Relaxed surfaces of LuScBi2O8 (C2/c)

Miller indices refer to the conventional cell with roughly a = 9.9 Å, b = 11.7 Å, c = 5.4 Å, beta = 91.6°. A slab's termination, or an adsorbate's site, needn't be the most stable one. Unless it was free, the lattice is the bulk crystal's, which may come from another functional.

A (110) slab (8 Bi, 4 Lu, 32 O and 4 Sc atoms), relaxed in r2SCAN:
48
Lattice="5.3584 0 0 0.3053 7.6034 0 0 0 29.1475" pbc="T T F"
O 0.853 5.143 7.603
O 3.257 2.272 7.84
O 0.357 2.226 8.279
Bi 4.594 3.967 8.263
O 3.665 6.134 8.287
Sc 4.367 0.601 8.417
O 0.815 0.062 9.252
Bi 1.895 5.783 9.422
Lu 1.791 2.192 9.832
O 3.141 3.986 9.801
O 0.413 4.367 10.099
O 3.44 0.791 10.168
O 2.601 5.942 11.381
O 0.377 1.971 11.572
Lu 4.281 4.549 11.805
Bi 4.075 0.779 12.144
O 3.016 2.695 12.143
O 5.275 6.566 12.138
O 2.281 0.402 13.22
O 0.644 4.238 13.193
Sc 1.645 6.102 13.217
Bi 1.382 2.361 13.493
O 3.354 5.089 13.845
O 4.958 1.321 14.031
O 0.705 6.282 15.117
O 2.309 2.514 15.303
Bi 4.281 5.242 15.655
Sc 4.018 1.502 15.931
O 3.383 7.202 15.928
O 5.019 3.366 15.955
O 0.389 1.037 17.01
O 2.647 4.908 17.004
Bi 1.589 6.824 17.004
Lu 1.383 3.054 17.342
O 5.287 5.633 17.575
O 3.063 1.662 17.766
O 5.251 3.237 19.048
O 2.223 6.812 18.979
O 2.522 3.618 19.346
Lu 3.873 5.411 19.316
Bi 3.768 1.82 19.726
O 4.848 7.541 19.896
Sc 1.297 7.002 20.731
O 1.999 1.47 20.86
Bi 1.07 3.637 20.885
O 5.307 5.377 20.868
O 2.407 5.331 21.307
O 4.81 2.46 21.545
